Relaxed surfaces of InBO3 (P6322)

Miller indices refer to the conventional cell with roughly a = 4.8 Å, c = 5.3 Å. A slab's termination, or an adsorbate's site, needn't be the most stable one. Unless it was free, the lattice is the bulk crystal's, which may come from another functional.

A (10-12) slab (10 B, 10 In and 30 O atoms), relaxed in r2SCAN:
50
Lattice="4.7992 0 0 0 9.876 0 0 0 24.6042" pbc="T T F"
O 1.833 7.592 7.12
O 0.7 2.491 7.226
O 3.385 1.428 7.552
B 4.792 1.448 7.671
B 2.491 6.509 7.683
In 2.423 9.424 7.711
O 3.813 6.542 7.886
O 1.714 5.397 8.148
In 2.299 3.354 8.24
O 0.555 0.34 8.324
O 4.076 3.855 9.352
In 0.044 5.934 9.537
O 3.095 8.886 9.61
B 4.746 2.857 10.026
O 1.326 2.877 10.095
O 1.052 7.806 10.052
B 2.425 7.783 10.118
In 0.054 9.705 10.467
O 4.048 1.847 10.639
O 3.108 6.764 10.707
O 0.687 5.293 11.6
O 1.713 0.406 11.704
In 2.384 2.462 11.967
B 0.008 4.319 12.302
O 3.428 4.319 12.302
B 2.42 9.257 12.302
O 3.79 9.257 12.302
In 2.384 6.177 12.637
O 1.713 8.232 12.9
O 0.687 3.345 13.004
O 3.108 1.875 13.897
O 4.048 6.791 13.965
In 0.054 8.809 14.137
B 2.425 0.855 14.486
O 1.326 5.762 14.509
O 1.052 0.832 14.552
B 4.746 5.781 14.578
O 3.095 9.629 14.994
In 0.044 2.705 15.067
O 4.076 4.784 15.253
O 0.555 8.298 16.28
In 2.299 5.285 16.364
O 1.714 3.241 16.456
O 3.813 2.096 16.719
B 2.491 2.13 16.922
B 4.792 7.19 16.934
In 2.423 9.09 16.893
O 3.385 7.21 17.053
O 0.7 6.147 17.378
O 1.833 1.046 17.484

A (10-10) slab (6 B, 6 In and 18 O atoms), relaxed in r2SCAN:
30
Lattice="4.7992 0 0 0 5.3327 0 0 0 25.4233" pbc="T T F"
O 3.18 2.835 7.309
O 1.619 5.164 7.309
In 0 4 7.613
O 3.641 0.186 8.54
O 1.158 2.48 8.54
B 2.531 2.669 8.483
B 2.268 5.33 8.483
O 3.214 2.769 9.706
O 1.585 5.23 9.706
In 0 1.333 9.968
In 2.4 4 11.306
O 4.089 0.003 11.522
O 0.711 2.663 11.522
O 1.359 0 12.712
B 4.783 0 12.712
B 0.016 2.666 12.712
O 3.44 2.666 12.712
O 0.711 2.669 13.901
O 4.089 5.33 13.901
In 2.4 1.333 14.117
In 0 4 15.455
O 1.585 0.102 15.717
O 3.214 2.564 15.717
B 2.268 0.003 16.941
B 2.531 2.663 16.941
O 1.158 2.853 16.884
O 3.641 5.146 16.884
In 0 1.333 17.81
O 1.619 0.169 18.114
O 3.18 2.497 18.114

A (10-11) slab (16 B, 16 In and 48 O atoms), relaxed in r2SCAN:
80
Lattice="4.7992 0 0 0 13.5221 0 0 0 27.4527" pbc="T T F"
O 0.462 11.655 6.851
B 1.407 12.481 6.961
O 2.288 13.356 7.192
O 0.606 2.823 7.924
O 3.094 9.702 7.919
O 1.54 5.941 7.974
In 2.122 4.114 8.575
In 0.043 10.53 8.599
B 4.62 2.121 8.722
O 3.232 2.221 8.716
O 1.091 8.74 8.721
B 2.485 8.787 8.691
In 0.11 6.821 9.085
In 2.212 0.459 9.231
O 1.636 11.831 9.498
O 3.934 4.91 9.576
O 3.164 7.994 9.623
O 0.321 1.2 9.689
B 2.356 11.042 10.368
O 3.738 11.094 10.392
O 1.19 4.15 10.546
B 4.614 4.158 10.492
O 2.956 0.334 11.217
O 0.636 7.045 11.177
O 1.662 10.232 11.248
O 3.924 3.403 11.421
In 2.369 8.203 11.694
In 4.69 1.464 11.889
O 3.351 6.31 12.088
B 4.726 6.308 12.098
O 0.907 13.075 12.113
B 2.282 13.074 12.128
In 4.734 11.17 12.327
In 2.28 4.403 12.381
O 4.027 9.179 12.713
O 1.625 2.347 12.856
O 0.592 5.562 13.042
O 2.979 12.316 13.033
O 1.296 8.452 13.639
B 4.721 8.44 13.653
B 2.322 1.624 13.8
O 3.695 1.611 13.814
O 2.992 4.501 14.411
O 0.58 11.269 14.42
O 4.025 7.716 14.597
O 1.627 0.884 14.74
In 4.68 5.66 15.071
In 2.334 12.415 15.126
O 3.307 10.51 15.339
B 4.682 10.512 15.324
O 0.952 3.753 15.364
B 2.326 3.756 15.355
In 2.291 8.599 15.564
In 4.769 1.86 15.759
O 1.525 6.66 16.032
O 0.556 9.729 16.236
O 4.062 13.353 16.204
O 3.036 3.019 16.275
O 3.59 5.914 16.906
B 2.214 5.906 16.961
O 1.338 12.491 17.061
B 4.755 12.543 17.085
O 0.764 2.069 17.829
O 2.721 8.863 17.764
O 1.534 5.153 17.877
O 4.036 11.754 17.954
In 4.611 9.604 18.221
In 2.509 3.242 18.368
O 3.491 1.323 18.731
O 0.832 7.842 18.737
B 2.221 7.942 18.731
B 0.085 1.276 18.762
In 4.522 5.949 18.878
In 2.443 13.056 18.853
O 0.695 0.361 19.534
O 3.94 4.122 19.479
O 3.006 7.241 19.528
O 4.687 10.229 20.261
B 3.806 11.104 20.491
O 2.862 11.931 20.601

A (11-20) slab (10 B, 10 In and 30 O atoms), relaxed in r2SCAN:
50
Lattice="5.3327 0 0 0 8.3125 0 0 0 25.9849" pbc="T T F"
O 0.072 0.202 7.09
O 4.741 5.301 7.352
O 0.903 3.48 7.702
In 4.34 7.129 8.101
In 1.301 1.285 8.201
B 5.255 4.415 8.192
B 2.114 3.853 8.362
O 2.859 2.725 8.644
O 2.314 5.105 8.791
O 2.769 8.203 9.097
O 5.075 4.359 9.571
O 0.133 7.21 9.932
O 0.051 1.268 9.971
In 3.986 2.805 10.528
B 2.745 8.243 10.49
B 0.061 0.066 10.643
In 1.33 5.55 10.59
O 2.675 1.143 11.149
O 2.762 7.071 11.208
O 2.636 4.122 11.576
O 0.02 0.023 12.013
O 0 2.988 12.284
O 0.021 5.371 12.305
In 1.362 1.396 12.942
B 2.665 4.133 12.953
B 5.331 4.17 12.979
In 4.028 6.908 12.989
O 2.687 2.932 13.626
O 2.667 5.316 13.648
O 2.686 8.281 13.919
O 5.302 4.182 14.355
O 0.096 1.232 14.723
O 0.008 7.161 14.782
In 3.996 2.754 15.341
B 2.728 8.238 15.288
B 0.079 0.061 15.441
In 1.319 5.499 15.403
O 2.8 1.094 15.999
O 2.717 7.036 15.96
O 2.409 3.945 16.36
O 0.103 0.101 16.835
O 4.98 3.199 17.14
O 0.193 5.579 17.287
B 4.781 4.451 17.569
B 2.588 3.889 17.739
In 3.967 7.019 17.731
In 1.673 1.175 17.831
O 3.57 4.824 18.229
O 2.074 3.002 18.579
O 2.739 8.102 18.841
